Relaxed point defects in Cs3BiO3 (P213)

Each is one defect in a periodic cell, named by the atoms that it adds and removes. Nearby atoms may have rearranged, and its site needn't be the most stable one. Unless it was free, the lattice is the bulk crystal's, which may come from another functional.

Bi in place of one Cs atom (Bi9Cs23O24, charge +2), relaxed in r2SCAN:
56
Lattice="9.2659 9.2659 0 9.2659 0 -9.2659 0 9.2659 -9.2659" pbc="T T T"
Cs 9.498 9.505 -18.298
O 17.968 16.208 -16.327
Bi 11.605 11.607 -16.203
Bi 15.938 16.125 -16.061
O 9.545 11.587 -15.913
O 15.638 14.105 -15.904
Cs 9.547 9.005 -14.189
Cs 18.407 14.106 -14.144
O 15.772 16.239 -13.921
Cs 13.584 9.026 -13.669
O 11.969 15.601 -13.704
Cs 13.665 18.407 -13.704
Bi 14.518 14.529 -13.267
O 14.097 11.933 -12.17
O 16.244 13.882 -12.022
Bi 16.114 11.744 -11.855
Cs 11.29 11.825 -11.778
Bi 11.75 15.932 -11.692
Bi 7.016 11.519 -11.627
O 7.422 13.551 -11.593
O 11.482 17.961 -11.626
Bi 11.51 6.905 -11.516
O 11.14 8.949 -11.541
O 13.887 15.766 -11.543
Cs 7.396 7.39 -11.151
O 13.541 6.943 -11.102
O 16.187 11.477 -9.826
Cs 13.543 9.645 -9.635
O 6.981 11.153 -9.584
Cs 4.346 9.548 -9.541
Cs 4.858 13.587 -9.511
Cs 14.098 13.655 -9.379
O 11.577 2.614 -8.998
Cs 8.999 4.347 -8.986
Cs 9.584 9.596 -8.937
O 11.569 12.075 -8.896
Cs 8.889 13.553 -8.891
O 8.95 6.988 -7.377
Cs 11.826 6.758 -7.243
Cs 2.401 6.742 -7.094
Bi 6.904 7.019 -7.015
O 2.623 9.547 -6.95
O 12.073 9.642 -6.95
Cs 6.737 2.173 -6.862
O 6.598 4.967 -6.945
Bi 11.668 11.679 -6.859
Cs 6.741 11.3 -6.708
O 9.632 11.578 -6.453
O 6.939 7.431 -4.984
Cs 9.639 8.903 -4.984
Cs 9.024 4.861 -4.948
Cs 4.935 4.94 -4.331
O 2.317 6.601 -4.301
O 4.967 2.314 -2.681
Cs 2.172 2.4 -2.537
Cs 7.089 7.097 -2.172

Bi in place of one Cs atom (Bi9Cs23O24, charge +3, atomic moments summing to 0.9 μB), relaxed in r2SCAN:
56
Lattice="9.2659 9.2659 0 9.2659 0 -9.2659 0 9.2659 -9.2659" pbc="T T T"
Cs 9.479 9.48 -18.324
Bi 11.552 11.552 -16.253
O 17.86 15.971 -16.318
O 9.49 11.523 -15.973
Bi 15.867 16.081 -15.943
O 15.325 14.121 -15.334
Cs 9.524 8.976 -14.187
Cs 18.501 14.098 -14.1
O 15.858 16.447 -13.864
Cs 13.568 8.992 -13.735
O 12.464 15.325 -13.681
Cs 13.696 18.503 -13.706
Bi 14.597 14.598 -13.201
O 14.126 12.457 -12.481
Bi 16.085 11.857 -11.928
O 16.444 13.937 -11.931
Cs 11.307 11.812 -11.802
O 11.48 17.864 -11.831
Bi 11.852 15.87 -11.723
O 11.192 8.974 -11.566
Bi 7.005 11.514 -11.611
O 7.436 13.539 -11.616
Bi 11.507 6.92 -11.53
O 13.93 15.859 -11.35
O 13.531 6.916 -11.091
Cs 7.451 7.454 -11.084
O 15.969 11.474 -9.938
Cs 4.35 9.524 -9.566
Cs 13.518 9.571 -9.58
O 6.965 11.201 -9.558
Cs 4.795 13.572 -9.544
Cs 14.097 13.693 -9.298
O 11.515 2.558 -9.049
Cs 8.974 4.353 -9.013
Cs 8.952 13.523 -8.963
Cs 9.597 9.603 -8.933
O 11.596 12.045 -8.917
O 8.972 6.969 -7.337
Cs 11.809 6.736 -7.228
Cs 2.37 6.705 -7.106
Bi 6.918 7.005 -7.022
O 2.562 9.49 -7.016
Cs 6.705 2.162 -6.898
O 6.63 4.949 -6.918
O 12.041 9.623 -6.933
Bi 11.66 11.665 -6.875
Cs 6.727 11.306 -6.722
O 9.619 11.605 -6.489
Cs 8.988 4.8 -4.964
O 6.914 7.444 -4.999
Cs 9.567 8.959 -5.014
Cs 4.927 4.929 -4.342
O 2.349 6.632 -4.319
O 4.951 2.349 -2.641
Cs 2.164 2.37 -2.567
Cs 7.08 7.086 -2.187

Bi in place of one Cs atom (Bi9Cs23O24, charge +1, atomic moments summing to 0.6 μB), loosely relaxed in r2SCAN:
56
Lattice="9.2659 9.2659 0 9.2659 0 -9.2659 0 9.2659 -9.2659" pbc="T T T"
Cs 9.526 9.52 -18.31
O 15.789 14.187 -16.386
O 17.98 16.371 -16.337
Bi 11.647 11.638 -16.192
Bi 15.942 16.203 -16.174
O 9.593 11.624 -15.861
Cs 9.575 9.041 -14.184
Cs 18.276 14.135 -14.175
O 15.706 16.186 -14.022
Cs 13.64 18.403 -13.688
Cs 13.609 9.011 -13.635
O 12.254 15.511 -13.583
O 11.504 6.538 -13.539
Bi 14.356 14.652 -13.187
O 14.125 11.589 -11.966
O 16.236 13.802 -11.87
Bi 16.165 11.688 -11.783
Cs 11.351 11.836 -11.768
Bi 6.998 11.488 -11.671
O 11.414 18.096 -11.719
O 7.371 13.524 -11.632
Bi 11.591 16.037 -11.57
Bi 11.496 6.888 -11.495
O 11.107 8.927 -11.535
O 13.936 15.818 -11.481
O 13.538 6.94 -11.155
Cs 7.438 7.314 -11.195
O 16.324 11.374 -9.747
Cs 4.321 9.51 -9.59
Cs 13.562 9.619 -9.617
O 6.986 11.105 -9.632
Cs 4.842 13.596 -9.58
Cs 14.111 13.639 -9.397
O 11.582 2.637 -8.986
Cs 9.003 4.343 -8.977
Cs 8.927 13.599 -8.987
Cs 9.568 9.577 -8.938
O 11.566 12.015 -8.898
O 8.964 6.964 -7.34
Cs 11.821 6.76 -7.164
Cs 2.397 6.764 -7.083
Bi 6.915 7.013 -7.01
O 6.58 4.967 -6.95
O 2.671 9.581 -6.919
O 12 9.625 -6.903
Bi 11.636 11.67 -6.857
Cs 6.772 2.169 -6.848
Cs 6.711 11.398 -6.767
O 9.595 11.62 -6.472
O 6.927 7.39 -4.974
Cs 9.035 4.885 -4.902
Cs 9.575 8.959 -4.942
Cs 4.915 4.942 -4.348
O 4.948 2.293 -2.715
Cs 2.141 2.466 -2.544
Cs 7.114 7.092 -2.166

One Cs vacancy (Bi16Cs47O48, charge -1), relaxed in r2SCAN:
111
Lattice="9.2659 -9.2659 -9.2659 9.2659 9.2659 -9.2659 9.2659 -9.2659 9.2659" pbc="T T T"
O 16.161 -1.875 -14.238
Cs 14.204 -4.335 -13.606
O 20.814 -2.745 -13.547
O 14.236 2.276 -12.014
Bi 16.28 2.239 -11.662
O 16.648 -4.983 -11.619
Bi 20.77 -2.383 -11.505
Bi 11.521 6.887 -11.505
Cs 16.4 -2.147 -11.41
O 13.548 -2.365 -11.166
Cs 13.602 -8.969 -9.557
O 16.242 -7.364 -9.595
O 25.508 -7.302 -9.585
Cs 13.579 0.306 -9.58
O 16.241 1.888 -9.617
Cs 14.156 -4.905 -9.522
Cs 23.42 -4.909 -9.518
Cs 14.157 4.361 -9.531
Cs 9.47 -9.061 -9.062
Cs 18.783 -8.983 -8.98
Cs 8.976 -4.931 -8.967
Cs 18.256 -4.949 -8.965
Cs 9.552 0.252 -8.988
O 11.608 -6.542 -8.936
O 20.892 -6.531 -8.918
O 11.608 2.75 -8.936
O 18.204 -2.277 -7.499
O 8.935 -2.285 -7.371
O 8.947 6.983 -7.305
Bi 16.137 -2.231 -7.241
Cs 11.826 -2.489 -7.053
Cs 21.006 -2.481 -7.123
Cs 11.757 6.764 -7.126
Bi 25.427 -11.502 -7.017
O 15.797 -4.269 -6.999
O 11.997 -8.934 -6.921
O 21.286 -8.928 -6.917
Bi 11.642 -6.89 -6.891
Bi 20.951 -6.879 -6.876
O 12.039 0.381 -6.891
Bi 11.656 2.421 -6.886
Cs 25.295 -7.128 -6.778
Cs 16.018 2.078 -6.758
Cs 16.042 -7.052 -6.706
O 9.598 -6.926 -6.538
O 18.911 -6.888 -6.495
O 9.614 2.359 -6.532
O 16.078 -1.642 -5.276
O 16.173 -11.162 -4.986
Cs 18.84 -9.576 -4.952
O 6.914 -1.878 -4.989
Cs 9.568 -0.275 -4.952
Cs 9.565 -9.558 -4.931
Cs 9.009 -4.375 -4.909
Cs 18.23 -4.258 -4.87
Cs 18.73 -0.335 -4.891
Cs 9.013 4.888 -4.913
Cs 13.627 -9.523 -4.373
Cs 22.893 -9.53 -4.373
Cs 14.196 -13.604 -4.33
O 20.807 -12.015 -4.298
Cs 4.93 -4.33 -4.338
O 11.533 -2.735 -4.272
O 20.836 -2.731 -4.284
Cs 13.665 -0.304 -4.26
Cs 14.498 -4.04 -4.039
O 14.262 -6.994 -2.732
O 4.985 2.284 -2.739
O 14.248 2.299 -2.727
Cs 20.608 -6.755 -2.512
Cs 11.478 -6.708 -2.488
O 16.902 -5.287 -2.464
Cs 11.409 2.474 -2.481
O 16.65 -14.233 -2.37
Bi 16.299 -7.248 -2.392
O 7.366 -4.983 -2.36
Bi 7.026 2.239 -2.376
Bi 20.77 -11.666 -2.253
O 11.167 -9.601 -2.288
O 20.419 -9.621 -2.289
O 11.039 -0.328 -2.28
Bi 11.295 -2.395 -2.234
Cs 7.127 -2.132 -2.151
Cs 16.385 -11.408 -2.134
O 13.547 -11.624 -1.881
O 4.301 -2.374 -1.878
O 13.263 -2.458 -1.648
Cs 13.579 -8.968 -0.274
O 16.25 -7.495 -0.324
Cs 14.274 -4.869 -0.304
Cs 13.64 0.197 -0.336
Cs 9.545 -8.979 0.249
Cs 18.197 -4.891 0.195
Cs 8.955 -4.952 0.308
O 11.643 -6.5 0.38
O 8.914 -2.288 1.884
Cs 11.778 -2.508 2.079
Bi 16.154 -11.503 2.234
Bi 6.869 -2.25 2.237
O 15.795 -13.546 2.28
O 6.516 -4.295 2.276
O 15.809 -4.281 2.295
O 11.998 -8.919 2.366
Bi 11.647 -6.876 2.421
Cs 16.051 -7.122 2.473
O 9.598 -6.923 2.752
Cs 9 -4.375 4.358
Cs 13.624 -9.519 4.889
Cs 11.405 -6.78 6.765
Bi 7.026 -7.013 6.895
O 11.229 -9.593 6.983
